Relaxed structures from a DFT study of these cases:
- a 2-atom Rh cluster on TiN(111), with a full layer of O in the places of the next N
- a single Rh adatom on TiN(111), with a full layer of O in the places of the next N
- a 3-atom Rh cluster on TiN(111), with a full layer of O in the places of the next N
- a 4-atom Rh cluster on TiN(111), with a full layer of O in the places of the next N
- a 5-atom Rh cluster on TiN(111), with a full layer of O in the places of the next N
- a 6-atom Rh cluster on TiN(111), with a full layer of O in the places of the next N

They can include metastable forms and reference structures, such as a clean host or a free molecule. Learned potentials proposed many of the starting structures, and made any amorphous part.

A slab (N36O24Rh6Ti48, net moment 4.3 μB), relaxed in RPBE with the first 48 atoms held:
114
Lattice="10.3475 0 0 -5.1737 8.9612 0 0 0 27.7" pbc="T T F"
O 1.725 0 2
O 6.898 0 2
O -0.862 1.494 2
O 4.311 1.494 2
O 1.725 2.987 2
O 6.898 2.987 2
O -0.862 4.481 2
O 4.311 4.481 2
O -3.449 5.974 2
O 1.725 5.974 2
O -0.862 7.468 2
O 4.311 7.468 2
Ti 3.449 0 2.95
Ti 8.623 0 2.95
Ti 0.862 1.494 2.95
Ti 6.036 1.494 2.95
Ti -1.725 2.987 2.95
Ti 3.449 2.987 2.95
Ti 0.862 4.481 2.95
Ti 6.036 4.481 2.95
Ti -1.725 5.974 2.95
Ti 3.449 5.974 2.95
Ti -4.312 7.468 2.95
Ti 0.862 7.468 2.95
N 0 0 4.17
N 5.174 0 4.17
N 2.587 1.494 4.17
N 7.761 1.494 4.17
N 0 2.987 4.17
N 5.174 2.987 4.17
N -2.587 4.481 4.17
N 2.587 4.481 4.17
N 0 5.974 4.17
N 5.174 5.974 4.17
N -2.587 7.468 4.17
N 2.587 7.468 4.17
Ti 1.725 0 5.389
Ti 6.898 0 5.389
Ti -0.862 1.494 5.389
Ti 4.311 1.494 5.389
Ti 1.725 2.987 5.389
Ti 6.898 2.987 5.389
Ti -0.862 4.481 5.389
Ti 4.311 4.481 5.389
Ti -3.449 5.974 5.389
Ti 1.725 5.974 5.389
Ti -0.862 7.468 5.389
Ti 4.311 7.468 5.389
N 3.449 0.005 6.644
N 0.862 1.493 6.642
N 6.035 1.49 6.64
N 3.447 2.988 6.642
N 8.625 2.982 6.643
N 0.859 4.481 6.644
N 6.037 4.481 6.642
N -1.721 5.979 6.645
N 3.449 5.972 6.642
N -4.307 7.469 6.641
N 0.859 7.468 6.644
N 3.449 8.955 6.643
Ti 2.581 1.501 7.883
Ti 7.757 1.482 7.872
Ti 0.006 2.986 7.885
Ti 5.176 2.983 7.87
Ti -2.577 4.481 7.863
Ti 2.578 4.479 7.886
Ti 0.005 5.973 7.892
Ti 5.177 5.98 7.869
Ti -2.582 7.474 7.885
Ti 2.579 7.459 7.877
Ti -0.003 8.959 7.892
Ti 5.172 8.956 7.883
N 6.896 0.004 9.139
N 4.316 1.486 9.136
N 9.48 1.492 9.121
N 1.723 2.984 9.136
N 6.889 2.985 9.125
N -0.867 4.483 9.133
N 4.325 4.481 9.118
N -3.45 5.975 9.134
N 1.72 5.98 9.135
N -0.867 7.467 9.144
N 4.322 7.475 9.129
N -3.447 8.954 9.142
Ti 0.866 1.482 10.349
Ti 3.455 2.97 10.334
Ti 8.595 2.984 10.349
Ti 0.868 4.486 10.332
Ti 3.461 5.99 10.317
Ti 8.632 0.025 10.363
Ti 6.031 1.487 10.413
Ti 6.031 4.484 10.4
Ti -1.736 5.975 10.384
Ti -4.311 7.479 10.418
Ti 0.852 7.477 10.359
Ti -1.72 8.954 10.39
O 5.174 0.013 11.381
O 7.752 1.491 11.37
O -0.059 2.952 11.404
O 5.187 2.992 11.364
O 2.65 4.493 11.357
O 7.758 4.473 11.36
O 5.189 5.97 11.362
O -2.594 7.466 11.376
O 5.169 8.953 11.374
O 2.582 1.509 11.485
O -0.022 5.97 11.455
O 2.592 7.47 11.474
Rh 2.28 2.307 13.537
Rh 0.017 3.085 13.53
Rh 2.966 4.623 13.532
Rh 0.556 5.425 13.541
Rh 2.439 7.028 13.466
Rh 1.49 3.888 15.459

A slab (N36O24Rh6Ti48, net moment 1.1 μB), relaxed in PBEsol with the first 48 atoms held:
114
Lattice="10.3475 0 0 -5.1737 8.9612 0 0 0 27.7" pbc="T T F"
O 1.725 0 2
O 6.898 0 2
O -0.862 1.494 2
O 4.311 1.494 2
O 1.725 2.987 2
O 6.898 2.987 2
O -0.862 4.481 2
O 4.311 4.481 2
O -3.449 5.974 2
O 1.725 5.974 2
O -0.862 7.468 2
O 4.311 7.468 2
Ti 3.449 0 2.95
Ti 8.623 0 2.95
Ti 0.862 1.494 2.95
Ti 6.036 1.494 2.95
Ti -1.725 2.987 2.95
Ti 3.449 2.987 2.95
Ti 0.862 4.481 2.95
Ti 6.036 4.481 2.95
Ti -1.725 5.974 2.95
Ti 3.449 5.974 2.95
Ti -4.312 7.468 2.95
Ti 0.862 7.468 2.95
N 0 0 4.17
N 5.174 0 4.17
N 2.587 1.494 4.17
N 7.761 1.494 4.17
N 0 2.987 4.17
N 5.174 2.987 4.17
N -2.587 4.481 4.17
N 2.587 4.481 4.17
N 0 5.974 4.17
N 5.174 5.974 4.17
N -2.587 7.468 4.17
N 2.587 7.468 4.17
Ti 1.725 0 5.389
Ti 6.898 0 5.389
Ti -0.862 1.494 5.389
Ti 4.311 1.494 5.389
Ti 1.725 2.987 5.389
Ti 6.898 2.987 5.389
Ti -0.862 4.481 5.389
Ti 4.311 4.481 5.389
Ti -3.449 5.974 5.389
Ti 1.725 5.974 5.389
Ti -0.862 7.468 5.389
Ti 4.311 7.468 5.389
N 3.446 0.002 6.593
N 0.859 1.492 6.595
N 6.039 1.493 6.591
N -1.723 2.988 6.594
N 3.445 2.993 6.6
N 0.864 4.481 6.602
N 6.034 4.487 6.598
N -1.723 5.976 6.59
N 3.446 5.972 6.603
N 0.866 7.464 6.6
N 6.031 7.466 6.599
N 3.449 8.955 6.599
Ti 0 0.002 7.811
Ti 5.171 0.004 7.79
Ti 2.577 1.496 7.796
Ti 7.765 1.495 7.79
Ti 0.004 2.982 7.803
Ti 5.176 2.984 7.779
Ti -2.581 4.488 7.796
Ti 2.579 4.488 7.828
Ti -0.003 5.972 7.801
Ti 5.158 5.976 7.82
Ti -2.586 7.464 7.791
Ti 2.589 7.456 7.823
N 1.728 0.005 9.022
N 6.896 0.015 9.012
N -0.858 1.498 9.021
N 4.327 1.48 9.003
N 1.719 2.969 9.022
N 6.893 2.98 9.009
N -0.882 4.484 9.011
N 4.317 4.497 9.041
N -3.447 5.976 9.013
N -0.873 7.468 9.008
N 1.745 5.982 9.051
N 4.307 7.459 9.052
Ti 8.659 0.039 10.221
Ti 3.496 2.952 10.165
Ti 8.595 2.989 10.221
Ti 0.827 4.481 10.157
Ti 6.05 4.459 10.229
Ti -1.76 5.974 10.246
Ti -4.298 7.486 10.22
Ti 0.843 7.48 10.199
Ti -1.713 8.932 10.228
Ti 0.856 1.496 10.256
Ti 6.045 1.482 10.271
Ti 3.481 6.008 10.348
O 0.004 0.002 11.211
O 5.169 0.018 11.194
O 7.747 1.502 11.2
O 5.185 2.97 11.185
O 2.569 4.39 11.172
O -2.578 4.481 11.191
O -2.575 7.475 11.195
O 2.63 1.466 11.264
O -0.05 2.989 11.287
O -0.05 5.991 11.256
O 5.323 5.966 11.295
O 2.519 7.594 11.276
Rh 4.11 5.972 12.915
Rh 2.122 1.877 13.136
Rh 2.524 4.253 13.115
Rh 0.757 5.887 13.084
Rh 0.154 3.426 13.22
Rh 2.403 7.591 13.246

A slab (N36O24Rh6Ti48, net moment 4.9 μB), relaxed in RPBE with the first 48 atoms held:
114
Lattice="10.3475 0 0 -5.1737 8.9612 0 0 0 27.7" pbc="T T F"
O 1.725 0 2
O 6.898 0 2
O -0.862 1.494 2
O 4.311 1.494 2
O 1.725 2.987 2
O 6.898 2.987 2
O -0.862 4.481 2
O 4.311 4.481 2
O -3.449 5.974 2
O 1.725 5.974 2
O -0.862 7.468 2
O 4.311 7.468 2
Ti 3.449 0 2.95
Ti 8.623 0 2.95
Ti 0.862 1.494 2.95
Ti 6.036 1.494 2.95
Ti -1.725 2.987 2.95
Ti 3.449 2.987 2.95
Ti 0.862 4.481 2.95
Ti 6.036 4.481 2.95
Ti -1.725 5.974 2.95
Ti 3.449 5.974 2.95
Ti -4.312 7.468 2.95
Ti 0.862 7.468 2.95
N 0 0 4.17
N 5.174 0 4.17
N 2.587 1.494 4.17
N 7.761 1.494 4.17
N 0 2.987 4.17
N 5.174 2.987 4.17
N -2.587 4.481 4.17
N 2.587 4.481 4.17
N 0 5.974 4.17
N 5.174 5.974 4.17
N -2.587 7.468 4.17
N 2.587 7.468 4.17
Ti 1.725 0 5.389
Ti 6.898 0 5.389
Ti -0.862 1.494 5.389
Ti 4.311 1.494 5.389
Ti 1.725 2.987 5.389
Ti 6.898 2.987 5.389
Ti -0.862 4.481 5.389
Ti 4.311 4.481 5.389
Ti -3.449 5.974 5.389
Ti 1.725 5.974 5.389
Ti -0.862 7.468 5.389
Ti 4.311 7.468 5.389
N 8.623 0.004 6.64
N 0.867 1.496 6.641
N 6.03 1.493 6.644
N -1.724 2.991 6.642
N 3.451 2.984 6.644
N 0.866 4.484 6.641
N 6.034 4.478 6.642
N -1.726 5.974 6.642
N 3.452 5.977 6.642
N -4.31 7.466 6.641
N 0.861 7.471 6.642
N -1.728 8.957 6.643
Ti 0.002 0.005 7.869
Ti 5.163 0.002 7.887
Ti 2.593 1.489 7.89
Ti 7.754 1.499 7.867
Ti 0.005 2.992 7.865
Ti 5.172 2.99 7.89
Ti 2.596 4.481 7.874
Ti 7.752 4.486 7.883
Ti 0 5.976 7.876
Ti 5.183 5.97 7.884
Ti -2.592 7.461 7.889
Ti 2.586 7.474 7.866
N 1.727 0.009 9.138
N -0.857 1.486 9.124
N 4.313 1.494 9.146
N 1.724 2.986 9.137
N 6.896 2.981 9.131
N -0.852 4.477 9.123
N 4.309 4.478 9.135
N -3.449 5.973 9.136
N 1.714 5.976 9.127
N -0.859 7.472 9.139
N 4.303 7.478 9.12
N 1.724 8.958 9.135
Ti 8.632 2.96 10.342
Ti 6.034 4.481 10.332
Ti -1.716 5.983 10.338
Ti 3.422 5.967 10.34
Ti -4.313 7.483 10.328
Ti 3.457 0.01 10.39
Ti 0.875 1.488 10.409
Ti 6.034 1.483 10.375
Ti 3.449 2.985 10.379
Ti 0.865 4.474 10.4
Ti 0.852 7.465 10.405
Ti 3.445 8.954 10.407
O 10.335 0.01 11.364
O 2.581 1.494 11.38
O 7.77 1.49 11.361
O 0.006 2.989 11.366
O -2.542 4.44 11.384
O 2.586 4.49 11.367
O 0.007 5.965 11.371
O 5.122 6.026 11.398
O 2.587 7.476 11.364
O 0.002 8.953 11.379
O 5.181 2.982 11.485
O -2.599 7.461 11.471
Rh 5.63 3.654 13.545
Rh -2.401 4.276 13.519
Rh 5.147 6.093 13.533
Rh -2.889 6.726 13.54
Rh 5.419 4.897 15.672
Rh -2.634 5.46 15.66

A slab (N36O24Rh6Ti48, net moment 4.6 μB), relaxed in PBEsol with the first 48 atoms held:
114
Lattice="10.3475 0 0 -5.1737 8.9612 0 0 0 27.7" pbc="T T F"
O 1.725 0 2
O 6.898 0 2
O -0.862 1.494 2
O 4.311 1.494 2
O 1.725 2.987 2
O 6.898 2.987 2
O -0.862 4.481 2
O 4.311 4.481 2
O -3.449 5.974 2
O 1.725 5.974 2
O -0.862 7.468 2
O 4.311 7.468 2
Ti 3.449 0 2.95
Ti 8.623 0 2.95
Ti 0.862 1.494 2.95
Ti 6.036 1.494 2.95
Ti -1.725 2.987 2.95
Ti 3.449 2.987 2.95
Ti 0.862 4.481 2.95
Ti 6.036 4.481 2.95
Ti -1.725 5.974 2.95
Ti 3.449 5.974 2.95
Ti -4.312 7.468 2.95
Ti 0.862 7.468 2.95
N 0 0 4.17
N 5.174 0 4.17
N 2.587 1.494 4.17
N 7.761 1.494 4.17
N 0 2.987 4.17
N 5.174 2.987 4.17
N -2.587 4.481 4.17
N 2.587 4.481 4.17
N 0 5.974 4.17
N 5.174 5.974 4.17
N -2.587 7.468 4.17
N 2.587 7.468 4.17
Ti 1.725 0 5.389
Ti 6.898 0 5.389
Ti -0.862 1.494 5.389
Ti 4.311 1.494 5.389
Ti 1.725 2.987 5.389
Ti 6.898 2.987 5.389
Ti -0.862 4.481 5.389
Ti 4.311 4.481 5.389
Ti -3.449 5.974 5.389
Ti 1.725 5.974 5.389
Ti -0.862 7.468 5.389
Ti 4.311 7.468 5.389
N 8.623 0.004 6.594
N 0.868 1.496 6.594
N 6.03 1.494 6.598
N -1.724 2.992 6.597
N 3.451 2.984 6.597
N 0.866 4.484 6.595
N 6.034 4.478 6.597
N -1.727 5.974 6.597
N 3.453 5.977 6.596
N -4.31 7.465 6.596
N 0.861 7.471 6.595
N -1.729 8.957 6.597
Ti 0.002 0.007 7.79
Ti 5.164 0.001 7.807
Ti 2.592 1.489 7.811
Ti 7.754 1.498 7.79
Ti 0.006 2.991 7.787
Ti 5.172 2.99 7.815
Ti 2.596 4.481 7.797
Ti 7.752 4.486 7.811
Ti 0.001 5.978 7.797
Ti 5.182 5.971 7.81
Ti -2.591 7.461 7.814
Ti 2.585 7.474 7.788
N 1.727 0.011 9.028
N -0.854 1.484 9.016
N 4.313 1.495 9.035
N 1.723 2.987 9.028
N 6.895 2.979 9.024
N -0.851 4.478 9.015
N 4.308 4.479 9.029
N 1.711 5.977 9.018
N 6.897 5.971 9.033
N -0.858 7.474 9.03
N 4.302 7.479 9.01
N 1.725 8.956 9.024
Ti 3.461 0.019 10.247
Ti 6.037 1.475 10.234
Ti 8.638 2.945 10.207
Ti 3.442 2.986 10.239
Ti 6.027 4.477 10.199
Ti -1.71 5.991 10.204
Ti 3.409 5.967 10.204
Ti -4.314 7.494 10.191
Ti 0.875 1.488 10.271
Ti 0.862 4.474 10.262
Ti 0.851 7.464 10.267
Ti 3.445 8.95 10.268
O 10.334 0.011 11.198
O 2.58 1.496 11.208
O 7.768 1.484 11.196
O 0.007 2.991 11.202
O -2.532 4.433 11.174
O 2.585 4.489 11.198
O 0.009 5.965 11.208
O 5.109 6.041 11.216
O 2.585 7.476 11.195
O 0.003 8.951 11.209
O 5.169 2.96 11.32
O -2.589 7.485 11.301
Rh 5.725 3.659 13.206
Rh -2.335 4.208 13.185
Rh 5.285 6.048 13.236
Rh -2.78 6.614 13.194
Rh 5.575 4.852 15.309
Rh -2.518 5.38 15.275
